Relaxed structures from a DFT study of In on Sn's site next to interstitial H in SnO2 (P42/mnm)

They can include metastable forms and reference structures, such as a clean host or a free molecule. Learned potentials proposed many of the starting structures, and made any amorphous part.

A periodic cell (HInO80Sn39, charge +1, net moment 1 μB), relaxed in HSE06:
121
Lattice="9.5091 -4.7546 -6.3757 -4.7546 -9.5091 6.3757 -9.5091 4.7546 -6.3757" pbc="T T T"
O 0.963 -0.979 -11.034
O -1.468 -1.411 -9.582
O -3.29 1.438 -9.579
O 1.496 -3.337 -9.546
Sn 0.063 -0.057 -9.503
O -3.854 -5.675 -7.969
O -0.899 -3.807 -7.976
O 3.871 -3.839 -7.965
Sn -2.367 -2.377 -7.974
Sn 2.411 -2.4 -7.965
O -3.825 -0.935 -7.973
O -5.649 0.908 -7.97
O 0.949 -0.948 -7.927
O -3.301 -8.005 -6.368
O -1.454 -6.164 -6.38
O 3.291 -6.218 -6.376
Sn 4.764 -4.791 -6.381
Sn -4.758 -4.746 -6.378
Sn 0.017 -4.737 -6.379
O -3.287 -3.311 -6.373
O 1.501 -3.329 -6.378
O 6.238 -3.32 -6.385
O -6.208 -1.457 -6.376
O -1.457 -1.446 -6.38
Sn -4.736 -0.02 -6.377
O -3.281 1.44 -6.377
O -8.054 1.472 -6.378
In -9.345 4.579 -6.374
O -0.915 -8.583 -4.797
O 3.818 -8.588 -4.776
H -4.916 -7.658 -4.786
Sn -7.26 -7.06 -4.783
Sn -2.325 -7.107 -4.792
Sn 2.364 -7.137 -4.784
Sn 7.134 -7.144 -4.792
O -3.901 -5.747 -4.78
O 0.909 -5.688 -4.786
O 5.681 -5.692 -4.784
O -5.683 -3.83 -4.791
O -0.898 -3.807 -4.781
O 3.878 -3.837 -4.792
Sn -7.139 -2.37 -4.784
Sn -2.368 -2.376 -4.784
Sn 2.421 -2.402 -4.795
O 0.957 -0.954 -4.845
O -8.592 -0.918 -4.784
O -3.821 -0.93 -4.778
O -5.648 0.91 -4.784
Sn -7.101 2.344 -4.766
O -5.558 -8.39 -4.734
Sn 0.078 -0.078 -3.27
O -1.425 -10.981 -3.176
Sn -0.022 -9.487 -3.2
Sn 4.747 -9.493 -3.183
O 1.443 -8.05 -3.185
O 6.22 -8.053 -3.187
O -3.3 -8.043 -3.205
O -6.257 -6.186 -3.206
O -1.465 -6.181 -3.19
O 3.293 -6.215 -3.191
Sn 4.76 -4.782 -3.191
Sn -9.536 -4.726 -3.175
Sn -4.775 -4.743 -3.191
Sn 0.016 -4.747 -3.192
O -8.065 -3.296 -3.193
O -3.288 -3.314 -3.199
O 1.5 -3.331 -3.21
O -6.214 -1.46 -3.188
O -10.984 -1.441 -3.182
O -1.462 -1.425 -3.175
Sn -9.503 -0.001 -3.187
Sn -4.748 -0.02 -3.186
O -3.286 1.449 -3.166
O 0.974 -0.972 -1.719
Sn 2.276 -11.784 -1.593
O 0.873 -10.369 -1.578
O -5.658 -8.584 -1.608
O -0.958 -8.555 -1.614
O 3.816 -8.588 -1.589
Sn -7.131 -7.135 -1.599
Sn -2.402 -7.1 -1.599
Sn 2.368 -7.125 -1.593
O -8.599 -5.688 -1.604
O -3.866 -5.675 -1.603
O 0.921 -5.67 -1.593
O -10.442 -3.826 -1.58
O -5.689 -3.829 -1.598
O -0.906 -3.822 -1.6
Sn -11.887 -2.359 -1.581
Sn -7.145 -2.379 -1.595
Sn -2.38 -2.4 -1.589
Sn 2.413 -2.408 -1.611
O -8.599 -0.932 -1.594
O -3.828 -0.943 -1.601
O -1.434 -10.965 -0.006
O 3.275 -10.97 0.001
Sn -4.757 -9.498 -0.009
Sn -0.072 -9.432 0
O -3.309 -8.038 0
O 1.432 -8.035 0.002
O -10.982 -6.205 0.002
O -6.216 -6.219 0.001
O -1.473 -6.189 0
Sn -9.501 -4.774 -0.003
Sn -4.778 -4.749 0
Sn 0.002 -4.748 -0.001
O -8.056 -3.313 -0.003
O -3.306 -3.324 -0.001
O -1.504 -1.441 -0.007
O 0.863 -10.375 1.577
O -5.66 -8.601 1.597
O -0.969 -8.558 1.614
Sn -7.126 -7.144 1.598
Sn -2.407 -7.099 1.598
O -8.589 -5.688 1.603
O -3.862 -5.67 1.6
O -0.909 -3.822 1.598
O -1.426 -10.98 3.171
O -3.342 -8.035 3.207
O -6.219 -6.212 3.207
O -5.695 -8.556 4.723

A periodic cell (HInO80Sn39), relaxed in HSE06:
121
Lattice="9.5091 -4.7546 -6.3757 -4.7546 -9.5091 6.3757 -9.5091 4.7546 -6.3757" pbc="T T T"
O 0.93 -0.951 -11.083
O 1.476 -3.316 -9.55
O -1.473 -1.416 -9.578
O -3.293 1.441 -9.575
Sn 0.068 -0.068 -9.507
O -3.851 -5.671 -7.969
O -0.903 -3.805 -7.974
O 3.853 -3.842 -7.963
Sn -2.376 -2.373 -7.971
Sn 2.407 -2.399 -7.962
O -3.838 -0.929 -7.972
O -5.665 0.919 -7.97
O 0.947 -0.949 -7.92
O -1.441 -6.168 -6.384
O 3.292 -6.212 -6.373
Sn -4.76 -4.756 -6.373
Sn 4.762 -4.776 -6.373
Sn 0.014 -4.737 -6.378
O -3.29 -3.315 -6.371
O 1.482 -3.31 -6.37
O 6.229 -3.321 -6.359
O -6.211 -1.454 -6.377
O -1.462 -1.448 -6.379
Sn -4.752 -0.004 -6.376
O -3.291 1.447 -6.386
O -8.052 1.461 -6.377
O -3.259 -8.009 -6.347
O -0.885 -8.589 -4.774
O 3.828 -8.583 -4.783
Sn 7.123 -7.151 -4.79
Sn -7.258 -7.056 -4.781
Sn -2.303 -7.12 -4.789
Sn 2.367 -7.138 -4.783
O -3.89 -5.752 -4.772
O 0.911 -5.69 -4.783
O 5.666 -5.693 -4.774
O -5.676 -3.827 -4.785
O -0.907 -3.821 -4.781
O 3.855 -3.825 -4.789
Sn -7.135 -2.37 -4.783
Sn -2.373 -2.378 -4.78
Sn 2.389 -2.37 -4.782
O -8.59 -0.92 -4.784
O -3.835 -0.929 -4.786
O 0.924 -0.924 -4.789
O -5.673 0.919 -4.785
Sn -7.129 2.372 -4.775
O -5.556 -8.363 -4.703
H -4.912 -7.63 -4.733
O -1.438 -10.975 -3.178
Sn 0.021 -9.53 -3.184
Sn 4.742 -9.503 -3.187
O -3.286 -8.056 -3.199
O 1.461 -8.063 -3.183
O 6.215 -8.057 -3.184
O -6.255 -6.18 -3.199
O -1.456 -6.189 -3.184
O 3.289 -6.211 -3.19
Sn 4.745 -4.766 -3.191
Sn -9.54 -4.719 -3.176
Sn -4.766 -4.747 -3.187
Sn 0.015 -4.745 -3.189
O -8.06 -3.291 -3.19
O -3.295 -3.317 -3.192
O 1.498 -3.336 -3.206
O -6.211 -1.455 -3.19
O -1.469 -1.456 -3.194
O -10.969 -1.442 -3.177
Sn -9.505 0 -3.185
Sn -4.75 -0.005 -3.191
O -3.314 1.463 -3.194
O 0.967 -0.969 -1.709
Sn 2.397 -11.904 -1.598
O 0.926 -10.437 -1.576
O -5.653 -8.592 -1.603
O -0.926 -8.576 -1.613
O 3.831 -8.58 -1.588
Sn -7.127 -7.137 -1.6
Sn -2.387 -7.121 -1.597
Sn 2.374 -7.13 -1.593
O -8.596 -5.681 -1.604
O -3.858 -5.69 -1.603
O 0.921 -5.677 -1.592
O -10.434 -3.818 -1.58
O -5.686 -3.831 -1.597
O -0.912 -3.827 -1.599
Sn -11.901 -2.368 -1.584
Sn -7.135 -2.375 -1.594
Sn -2.377 -2.379 -1.59
Sn 2.391 -2.385 -1.607
O -8.583 -0.917 -1.593
O -3.843 -0.935 -1.6
In 0.067 -0.08 -0.053
O -1.444 -10.961 0
O 3.276 -10.96 0.021
Sn -4.754 -9.504 0.014
Sn -0.029 -9.473 -0.015
O -3.298 -8.047 -0.002
O 1.45 -8.047 0
O -10.973 -6.206 0.002
O -6.215 -6.214 -0.007
O -1.464 -6.197 -0.005
Sn -9.505 -4.766 -0.003
Sn -4.767 -4.757 -0.003
Sn 0.001 -4.747 -0.001
O -8.052 -3.307 -0.005
O -3.313 -3.327 -0.008
O -1.513 -1.47 0.015
O 0.87 -10.378 1.591
O -5.677 -8.581 1.587
O -0.936 -8.561 1.591
Sn -7.133 -7.136 1.592
Sn -2.386 -7.111 1.598
O -8.585 -5.688 1.587
O -3.846 -5.671 1.596
O -0.918 -3.835 1.6
O -1.421 -10.977 3.175
Sn -4.756 -9.504 3.183
O -3.293 -8.04 3.184
O -6.231 -6.188 3.18
O -5.678 -8.568 4.727

A periodic cell (HInO80Sn39, charge +1, net moment 1 μB), relaxed in DD-r2SCAN (24.3% exact exchange):
121
Lattice="9.4416 -4.7208 -6.343 -4.7208 -9.4416 6.343 -9.4416 4.7208 -6.343" pbc="T T T"
O 0.962 -0.978 -10.972
O 1.486 -3.32 -9.496
O -1.455 -1.402 -9.532
Sn 0.063 -0.057 -9.454
O -3.266 1.421 -9.529
O -3.824 -5.64 -7.927
O -0.892 -3.781 -7.935
O 3.844 -3.813 -7.923
Sn -2.348 -2.364 -7.933
Sn 2.395 -2.385 -7.924
O -3.794 -0.934 -7.931
O 0.945 -0.945 -7.886
O -5.607 0.9 -7.928
O 6.195 -3.302 -6.352
O -3.28 -7.953 -6.333
O 3.272 -6.175 -6.343
O -1.441 -6.122 -6.347
Sn 4.733 -4.76 -6.347
Sn -4.723 -4.716 -6.344
Sn 0.018 -4.706 -6.345
O -3.263 -3.293 -6.34
O 1.491 -3.31 -6.345
O -6.16 -1.448 -6.343
O -1.444 -1.436 -6.347
Sn -4.699 -0.023 -6.343
O -3.257 1.425 -6.344
O -7.997 1.458 -6.344
In -9.272 4.538 -6.338
O -0.909 -8.523 -4.772
O 3.791 -8.528 -4.751
H -4.881 -7.609 -4.774
Sn -2.308 -7.059 -4.766
Sn 2.349 -7.089 -4.758
Sn 7.084 -7.096 -4.767
Sn -7.204 -7.016 -4.758
O -3.866 -5.707 -4.754
O 0.906 -5.653 -4.761
O 5.643 -5.658 -4.759
O -5.643 -3.804 -4.766
O -0.891 -3.781 -4.755
O 3.852 -3.811 -4.767
Sn -7.086 -2.356 -4.758
Sn -2.349 -2.362 -4.758
Sn 2.406 -2.388 -4.77
O 0.955 -0.953 -4.821
O -8.527 -0.917 -4.759
O -3.79 -0.928 -4.752
O -5.606 0.902 -4.76
O -5.52 -8.336 -4.711
Sn -7.048 2.323 -4.74
Sn 0.081 -0.082 -3.254
O -1.411 -10.905 -3.159
Sn -0.021 -9.422 -3.183
Sn 4.714 -9.429 -3.166
O -3.277 -7.99 -3.188
O 1.433 -7.997 -3.168
O 6.175 -8.001 -3.17
O 3.273 -6.172 -3.174
O -6.207 -6.145 -3.19
O -1.451 -6.138 -3.172
Sn 4.728 -4.752 -3.174
Sn -9.466 -4.695 -3.158
Sn -4.739 -4.712 -3.174
Sn 0.018 -4.717 -3.174
O -8.007 -3.277 -3.176
O -3.265 -3.295 -3.182
O 1.49 -3.313 -3.194
O -6.165 -1.45 -3.171
O -10.903 -1.432 -3.164
O -1.449 -1.415 -3.157
Sn -9.434 -0.005 -3.17
Sn -4.712 -0.022 -3.169
O -3.262 1.433 -3.148
O 0.972 -0.97 -1.712
Sn 2.261 -11.703 -1.583
O 0.869 -10.298 -1.568
O -5.618 -8.523 -1.599
O -0.952 -8.495 -1.605
O 3.788 -8.529 -1.58
Sn -7.079 -7.087 -1.59
Sn -2.383 -7.052 -1.589
Sn 2.353 -7.078 -1.584
O -8.535 -5.653 -1.595
O -3.836 -5.639 -1.594
O 0.919 -5.634 -1.583
O -10.369 -3.801 -1.571
O -5.649 -3.803 -1.589
O -0.899 -3.796 -1.591
Sn -7.092 -2.364 -1.586
Sn -2.362 -2.386 -1.581
Sn 2.399 -2.395 -1.602
Sn -11.801 -2.346 -1.573
O -8.535 -0.931 -1.585
O -3.797 -0.94 -1.592
O -1.42 -10.888 -0.005
O 3.257 -10.895 0.002
Sn -4.722 -9.434 -0.009
Sn -0.069 -9.368 0.002
O -3.286 -7.985 0.001
O 1.421 -7.982 0.003
O -10.901 -6.162 0.003
O -6.169 -6.176 0.002
O -1.459 -6.147 0.001
Sn -9.432 -4.742 -0.002
Sn -4.743 -4.718 0.001
Sn 0.003 -4.717 0
O -7.998 -3.294 -0.002
O -3.283 -3.305 0
O -1.49 -1.431 -0.007
O 0.861 -10.307 1.569
O -5.62 -8.541 1.59
O -0.962 -8.498 1.607
Sn -7.074 -7.096 1.592
Sn -2.388 -7.051 1.592
O -8.524 -5.653 1.596
O -3.832 -5.635 1.592
O -0.902 -3.796 1.591
O -1.412 -10.903 3.155
O -3.32 -7.982 3.192
O -6.172 -6.169 3.192
O -5.654 -8.497 4.702

A periodic cell (HInO80Sn39), relaxed in DD-r2SCAN (24.3% exact exchange):
121
Lattice="9.4416 -4.7208 -6.343 -4.7208 -9.4416 6.343 -9.4416 4.7208 -6.343" pbc="T T T"
O 0.925 -0.949 -11.023
O 1.464 -3.298 -9.5
O -1.463 -1.405 -9.528
Sn 0.066 -0.068 -9.459
O -3.271 1.425 -9.524
O -3.822 -5.635 -7.927
O -0.899 -3.778 -7.933
O 3.823 -3.815 -7.921
Sn -2.36 -2.359 -7.93
Sn 2.389 -2.384 -7.921
O -3.809 -0.927 -7.931
O 0.941 -0.946 -7.88
O -5.626 0.912 -7.928
O -1.431 -6.125 -6.351
O -3.27 1.433 -6.352
O -3.24 -7.956 -6.312
O 3.27 -6.168 -6.34
Sn -4.726 -4.724 -6.34
Sn 0.014 -4.706 -6.344
Sn 4.728 -4.745 -6.34
O -3.268 -3.295 -6.337
O 1.47 -3.291 -6.336
O 6.183 -3.302 -6.326
O -6.166 -1.443 -6.343
O -1.45 -1.437 -6.346
Sn -4.718 -0.006 -6.343
O -7.996 1.447 -6.344
O 3.799 -8.522 -4.758
Sn -2.288 -7.07 -4.763
Sn 2.35 -7.089 -4.758
Sn 7.071 -7.103 -4.765
Sn -7.205 -7.011 -4.755
O 0.905 -5.654 -4.758
O -5.638 -3.8 -4.759
O -0.903 -3.795 -4.756
O 3.826 -3.798 -4.764
Sn -7.084 -2.356 -4.757
Sn -2.357 -2.363 -4.755
Sn 2.372 -2.355 -4.757
O -8.527 -0.918 -4.759
O -3.806 -0.927 -4.76
O 0.919 -0.922 -4.764
O -5.634 0.912 -4.76
O -0.881 -8.527 -4.748
O -5.52 -8.307 -4.679
H -4.879 -7.579 -4.718
O -3.856 -5.712 -4.747
O 5.626 -5.658 -4.749
Sn -7.078 2.353 -4.75
O -1.426 -10.898 -3.16
Sn 0.021 -9.464 -3.166
Sn 4.708 -9.438 -3.17
O -3.265 -8.002 -3.182
O 1.449 -8.01 -3.165
O 6.168 -8.004 -3.167
O 3.267 -6.167 -3.173
O -6.208 -6.137 -3.183
O -1.444 -6.145 -3.166
Sn -9.472 -4.687 -3.159
Sn -4.732 -4.715 -3.17
Sn 0.014 -4.713 -3.171
Sn 4.711 -4.734 -3.174
O -8.005 -3.272 -3.173
O -3.273 -3.297 -3.175
O 1.486 -3.317 -3.189
O -10.89 -1.432 -3.159
O -6.166 -1.445 -3.173
O -1.457 -1.446 -3.177
Sn -9.438 -0.003 -3.168
Sn -4.717 -0.007 -3.174
O -3.292 1.449 -3.176
O 0.962 -0.967 -1.702
Sn 2.378 -11.82 -1.588
O 0.921 -10.367 -1.566
O -5.615 -8.529 -1.595
O -0.921 -8.515 -1.604
O 3.802 -8.52 -1.579
Sn -7.077 -7.088 -1.591
Sn -2.369 -7.073 -1.588
Sn 2.357 -7.081 -1.584
O -3.83 -5.654 -1.594
O -8.533 -5.645 -1.596
O 0.915 -5.641 -1.583
O -10.362 -3.792 -1.571
O -5.647 -3.804 -1.588
O -0.907 -3.799 -1.59
Sn -11.818 -2.355 -1.575
Sn -7.085 -2.36 -1.585
Sn -2.359 -2.363 -1.582
Sn 2.375 -2.371 -1.598
O -8.521 -0.915 -1.584
O -3.814 -0.933 -1.591
In 0.067 -0.082 -0.052
O -1.433 -10.883 0
O 3.255 -10.883 0.024
Sn -4.72 -9.438 0.015
Sn -0.029 -9.408 -0.013
O -3.276 -7.994 -0.001
O 1.438 -7.994 0.001
O -10.893 -6.162 0.003
O -6.17 -6.17 -0.006
O -1.452 -6.153 -0.004
Sn -9.438 -4.734 -0.002
Sn -4.734 -4.725 -0.002
Sn 0 -4.715 0
O -7.997 -3.288 -0.004
O -3.29 -3.307 -0.008
O -1.501 -1.459 0.016
O 0.865 -10.309 1.584
O -5.639 -8.52 1.579
O -0.931 -8.5 1.584
Sn -7.083 -7.088 1.585
Sn -2.369 -7.062 1.59
O -8.523 -5.652 1.579
O -3.817 -5.635 1.588
O -0.913 -3.808 1.593
O -1.409 -10.9 3.16
Sn -4.723 -9.438 3.167
O -3.272 -7.988 3.167
O -6.186 -6.144 3.164
O -5.64 -8.507 4.702

A periodic cell (HInO80Sn39), relaxed in r2SCAN:
121
Lattice="9.5192 -4.7596 -6.4013 -4.7596 -9.5192 6.4013 -9.5192 4.7596 -6.4013" pbc="T T T"
O 0.929 -0.956 -11.128
O 1.478 -3.325 -9.588
O -1.478 -1.415 -9.617
O -3.295 1.435 -9.612
Sn 0.067 -0.069 -9.546
O -3.856 -5.682 -8
O -0.904 -3.808 -8.006
O 3.857 -3.847 -7.994
Sn -2.379 -2.377 -8.003
Sn 2.409 -2.403 -7.994
O 0.947 -0.955 -7.951
O -3.843 -0.935 -8.003
O -5.672 0.92 -8.001
O -3.264 -8.023 -6.371
O -1.445 -6.174 -6.41
O 3.295 -6.219 -6.398
Sn -4.765 -4.764 -6.398
Sn 4.766 -4.784 -6.398
Sn 0.014 -4.744 -6.403
O -3.293 -3.323 -6.395
O 1.484 -3.318 -6.394
O 6.236 -3.331 -6.385
O -6.218 -1.456 -6.401
O -1.464 -1.449 -6.404
Sn -4.757 -0.006 -6.401
O -3.295 1.444 -6.411
O -8.061 1.46 -6.402
O -0.886 -8.598 -4.792
O 3.832 -8.592 -4.801
H -4.917 -7.637 -4.757
Sn 7.13 -7.161 -4.809
Sn -7.265 -7.069 -4.799
Sn -2.305 -7.129 -4.807
Sn 2.369 -7.148 -4.802
O -3.895 -5.765 -4.791
O 0.91 -5.701 -4.802
O 5.67 -5.705 -4.792
O -5.682 -3.831 -4.803
O -0.908 -3.825 -4.799
O 3.86 -3.828 -4.808
Sn -7.143 -2.375 -4.801
Sn -2.376 -2.382 -4.799
Sn 2.391 -2.375 -4.801
O -8.599 -0.925 -4.803
O -3.839 -0.934 -4.804
O 0.924 -0.929 -4.807
O -5.679 0.919 -4.804
Sn -7.137 2.372 -4.793
O -5.562 -8.374 -4.725
O -1.44 -10.987 -3.19
Sn 0.021 -9.542 -3.195
Sn 4.747 -9.515 -3.199
O -3.289 -8.069 -3.212
O 1.462 -8.076 -3.195
O 6.221 -8.07 -3.196
O -6.263 -6.187 -3.212
O -1.458 -6.195 -3.195
O 3.292 -6.218 -3.202
Sn -4.771 -4.754 -3.199
Sn 0.015 -4.752 -3.201
Sn 4.749 -4.773 -3.203
Sn -9.55 -4.726 -3.188
O -8.069 -3.299 -3.202
O -3.298 -3.325 -3.204
O 1.501 -3.345 -3.218
O -6.218 -1.457 -3.202
O -1.471 -1.457 -3.206
O -10.981 -1.444 -3.188
Sn -9.515 -0.003 -3.197
Sn -4.755 -0.007 -3.204
O -3.318 1.461 -3.206
O 0.966 -0.973 -1.714
Sn 2.399 -11.918 -1.603
O 0.927 -10.453 -1.58
O -5.658 -8.6 -1.609
O -0.927 -8.585 -1.619
O 3.835 -8.59 -1.593
Sn -7.135 -7.146 -1.606
Sn -2.389 -7.132 -1.603
Sn 2.376 -7.139 -1.598
O -8.605 -5.692 -1.61
O -3.864 -5.701 -1.608
O 0.921 -5.687 -1.597
O -10.446 -3.823 -1.585
O -5.692 -3.835 -1.602
O -0.912 -3.83 -1.604
Sn -11.915 -2.374 -1.589
Sn -7.143 -2.379 -1.6
Sn -2.379 -2.382 -1.596
Sn 2.393 -2.39 -1.613
O -8.592 -0.922 -1.598
O -3.847 -0.941 -1.606
In 0.067 -0.081 -0.052
O -1.446 -10.973 0
O 3.279 -10.972 0.023
Sn -4.759 -9.516 0.015
Sn -0.029 -9.485 -0.014
O -3.301 -8.06 -0.001
O 1.451 -8.059 0.001
O -10.986 -6.212 0.003
O -6.222 -6.221 -0.006
O -1.466 -6.204 -0.005
Sn -9.516 -4.773 -0.002
Sn -4.773 -4.764 -0.002
Sn 0.001 -4.754 0
O -8.061 -3.315 -0.004
O -3.315 -3.334 -0.008
O -1.515 -1.468 0.016
O 0.87 -10.393 1.598
O -5.684 -8.59 1.595
O -0.937 -8.57 1.598
Sn -7.141 -7.146 1.599
Sn -2.389 -7.12 1.605
O -8.595 -5.698 1.593
O -3.85 -5.681 1.603
O -0.919 -3.839 1.608
O -1.422 -10.99 3.189
Sn -4.762 -9.516 3.197
O -3.297 -8.054 3.197
O -6.238 -6.194 3.193
O -5.683 -8.577 4.748

A periodic cell (HInO80Sn39, charge +1, net moment 1 μB), relaxed in HSEsol:
121
Lattice="9.4363 -4.7181 -6.3447 -4.7181 -9.4363 6.3447 -9.4363 4.7181 -6.3447" pbc="T T T"
O 0.954 -0.975 -10.982
O 1.486 -3.317 -9.499
O -1.458 -1.4 -9.535
Sn 0.062 -0.056 -9.459
O -3.261 1.418 -9.531
O -3.821 -5.635 -7.93
O -0.889 -3.778 -7.937
O 3.844 -3.81 -7.925
Sn -2.347 -2.362 -7.935
Sn 2.393 -2.383 -7.926
O -3.795 -0.934 -7.933
O 0.943 -0.945 -7.889
O -5.603 0.9 -7.931
O 6.197 -3.305 -6.353
O -3.275 -7.947 -6.336
O 3.267 -6.171 -6.344
O -1.442 -6.117 -6.348
Sn 4.729 -4.758 -6.349
Sn -4.72 -4.715 -6.346
Sn 0.018 -4.703 -6.347
O -3.259 -3.293 -6.341
O 1.492 -3.307 -6.346
O -6.158 -1.448 -6.345
O -1.445 -1.436 -6.348
Sn -4.699 -0.022 -6.345
O -3.254 1.424 -6.346
O -7.991 1.456 -6.346
In -9.276 4.548 -6.342
O -0.904 -8.52 -4.773
O 3.79 -8.525 -4.752
H -4.864 -7.578 -4.762
Sn -2.303 -7.056 -4.767
Sn 2.347 -7.085 -4.76
Sn 7.081 -7.092 -4.768
Sn -7.199 -7.013 -4.759
O -3.877 -5.719 -4.755
O 5.637 -5.655 -4.76
O 0.902 -5.65 -4.762
O -5.637 -3.803 -4.767
O -0.888 -3.778 -4.756
O 3.852 -3.807 -4.768
Sn -7.082 -2.355 -4.76
Sn -2.349 -2.361 -4.76
Sn 2.404 -2.385 -4.77
O 0.951 -0.951 -4.819
O -8.524 -0.916 -4.761
O -3.791 -0.928 -4.754
O -5.603 0.902 -4.761
O -5.505 -8.318 -4.711
Sn -7.047 2.324 -4.743
Sn 0.077 -0.078 -3.25
O -1.413 -10.899 -3.161
Sn -0.018 -9.42 -3.183
Sn 4.712 -9.424 -3.167
O -3.271 -7.986 -3.189
O 1.434 -7.994 -3.169
O 6.174 -7.996 -3.171
O 3.269 -6.169 -3.175
O -6.208 -6.139 -3.189
O -1.452 -6.133 -3.173
Sn -9.461 -4.693 -3.159
Sn -4.738 -4.711 -3.175
Sn 0.018 -4.713 -3.175
Sn 4.725 -4.749 -3.175
O -8 -3.276 -3.177
O -3.261 -3.297 -3.184
O 1.49 -3.31 -3.194
O -6.165 -1.45 -3.172
O -10.897 -1.432 -3.166
O -1.453 -1.415 -3.158
Sn -9.428 -0.005 -3.171
Sn -4.711 -0.023 -3.17
O -3.258 1.43 -3.15
O 0.967 -0.967 -1.707
Sn 2.266 -11.703 -1.584
O 0.869 -10.296 -1.568
O -5.612 -8.518 -1.6
O -0.948 -8.491 -1.606
O 3.788 -8.525 -1.581
Sn -7.075 -7.084 -1.591
Sn 2.352 -7.074 -1.585
Sn -2.381 -7.049 -1.59
O -8.532 -5.65 -1.596
O -3.836 -5.637 -1.594
O 0.916 -5.631 -1.584
O -10.36 -3.798 -1.571
O -5.643 -3.8 -1.589
O -0.897 -3.794 -1.592
Sn -7.089 -2.363 -1.587
Sn -2.361 -2.385 -1.581
Sn 2.396 -2.392 -1.602
Sn -11.793 -2.344 -1.573
O -8.532 -0.93 -1.585
O -3.8 -0.943 -1.593
O -1.422 -10.882 -0.005
O 3.254 -10.889 0.002
Sn -4.719 -9.429 -0.008
Sn -0.068 -9.364 0.001
O -3.281 -7.981 0
O 1.423 -7.978 0.003
O -10.896 -6.159 0.003
O -6.167 -6.173 0.001
O -1.459 -6.144 0
Sn -9.426 -4.741 -0.002
Sn -4.74 -4.716 0.001
Sn 0.004 -4.715 0
O -7.992 -3.293 -0.002
O -3.278 -3.304 0
O -1.494 -1.426 -0.007
O 0.859 -10.302 1.569
O -5.616 -8.536 1.59
O -0.96 -8.495 1.608
Sn -7.069 -7.093 1.591
Sn -2.386 -7.048 1.591
O -8.52 -5.651 1.596
O -3.831 -5.631 1.592
O -0.9 -3.794 1.59
O -1.414 -10.897 3.157
O -3.316 -7.976 3.193
O -6.167 -6.168 3.192
O -5.648 -8.493 4.701

A periodic cell (HInO80Sn39), relaxed in HSEsol:
121
Lattice="9.4363 -4.7181 -6.3447 -4.7181 -9.4363 6.3447 -9.4363 4.7181 -6.3447" pbc="T T T"
O 0.92 -0.948 -11.03
O 1.464 -3.295 -9.503
O -1.465 -1.403 -9.531
Sn 0.065 -0.066 -9.464
O -3.266 1.422 -9.527
O -3.822 -5.632 -7.93
O -0.896 -3.775 -7.935
O 3.823 -3.813 -7.923
Sn -2.359 -2.357 -7.932
Sn 2.387 -2.382 -7.923
O -3.81 -0.927 -7.932
O 0.938 -0.945 -7.883
O -5.622 0.912 -7.931
O -1.433 -6.12 -6.353
O -3.266 1.432 -6.354
O -3.235 -7.953 -6.315
O 3.266 -6.165 -6.341
Sn -4.724 -4.723 -6.342
Sn 0.014 -4.702 -6.346
Sn 4.725 -4.743 -6.342
O -3.264 -3.296 -6.338
O 1.471 -3.289 -6.338
O 6.182 -3.302 -6.328
O -6.164 -1.443 -6.345
O -1.452 -1.437 -6.348
Sn -4.716 -0.006 -6.344
O -7.99 1.445 -6.346
O 3.798 -8.517 -4.759
Sn -2.284 -7.068 -4.765
Sn 2.348 -7.086 -4.759
Sn 7.068 -7.098 -4.766
Sn -7.2 -7.008 -4.757
O 0.902 -5.652 -4.759
O 5.62 -5.655 -4.75
O -5.631 -3.799 -4.761
O -0.9 -3.792 -4.757
O 3.826 -3.795 -4.766
Sn -7.08 -2.355 -4.759
Sn -2.356 -2.362 -4.756
Sn 2.371 -2.354 -4.758
O -8.524 -0.917 -4.76
O -3.806 -0.926 -4.762
O 0.916 -0.921 -4.765
O -5.63 0.911 -4.761
Sn -7.076 2.352 -4.751
O -0.877 -8.523 -4.749
O -5.506 -8.29 -4.681
H -4.863 -7.55 -4.713
O -3.868 -5.724 -4.748
O -1.428 -10.892 -3.162
Sn 0.021 -9.46 -3.167
Sn 4.706 -9.432 -3.171
O -3.26 -7.998 -3.183
O 1.45 -8.006 -3.166
O 6.167 -8 -3.168
O 3.263 -6.164 -3.174
O -6.209 -6.132 -3.183
O -1.446 -6.14 -3.167
Sn -9.466 -4.685 -3.16
Sn -4.73 -4.714 -3.17
Sn 0.014 -4.71 -3.172
Sn 4.708 -4.732 -3.175
O -7.998 -3.271 -3.174
O -3.269 -3.297 -3.177
O 1.488 -3.315 -3.189
O -10.886 -1.432 -3.16
O -6.164 -1.445 -3.173
O -1.458 -1.445 -3.177
Sn -9.433 -0.003 -3.169
Sn -4.715 -0.007 -3.175
O -3.289 1.448 -3.177
O 0.958 -0.965 -1.698
Sn 2.377 -11.814 -1.589
O 0.918 -10.362 -1.566
O -5.61 -8.524 -1.595
O -0.919 -8.51 -1.605
O 3.802 -8.515 -1.579
Sn -7.073 -7.084 -1.592
Sn -2.368 -7.069 -1.589
Sn 2.356 -7.077 -1.584
O -3.83 -5.651 -1.594
O -8.53 -5.642 -1.596
O 0.913 -5.638 -1.583
O -10.354 -3.79 -1.571
O -5.642 -3.802 -1.588
O -0.905 -3.797 -1.59
Sn -11.812 -2.354 -1.575
Sn -7.081 -2.359 -1.586
Sn -2.358 -2.362 -1.582
Sn 2.373 -2.369 -1.598
O -8.518 -0.914 -1.584
O -3.815 -0.933 -1.592
In 0.065 -0.078 -0.051
O -1.434 -10.877 0
O 3.249 -10.875 0.022
Sn -4.717 -9.433 0.014
Sn -0.029 -9.403 -0.014
O -3.272 -7.99 -0.001
O 1.439 -7.989 0.001
O -10.889 -6.16 0.003
O -6.168 -6.167 -0.006
O -1.453 -6.15 -0.005
Sn -9.433 -4.733 -0.002
Sn -4.731 -4.723 -0.002
Sn 0.001 -4.713 0
O -7.991 -3.287 -0.004
O -3.286 -3.305 -0.008
O -1.502 -1.455 0.016
O 0.863 -10.303 1.584
O -5.634 -8.517 1.58
O -0.929 -8.496 1.584
Sn -7.079 -7.084 1.586
Sn -2.368 -7.059 1.591
O -8.519 -5.649 1.58
O -3.817 -5.631 1.589
O -0.911 -3.806 1.593
O -1.41 -10.894 3.161
Sn -4.72 -9.433 3.169
O -3.268 -7.983 3.168
O -6.184 -6.14 3.165
O -5.634 -8.503 4.706
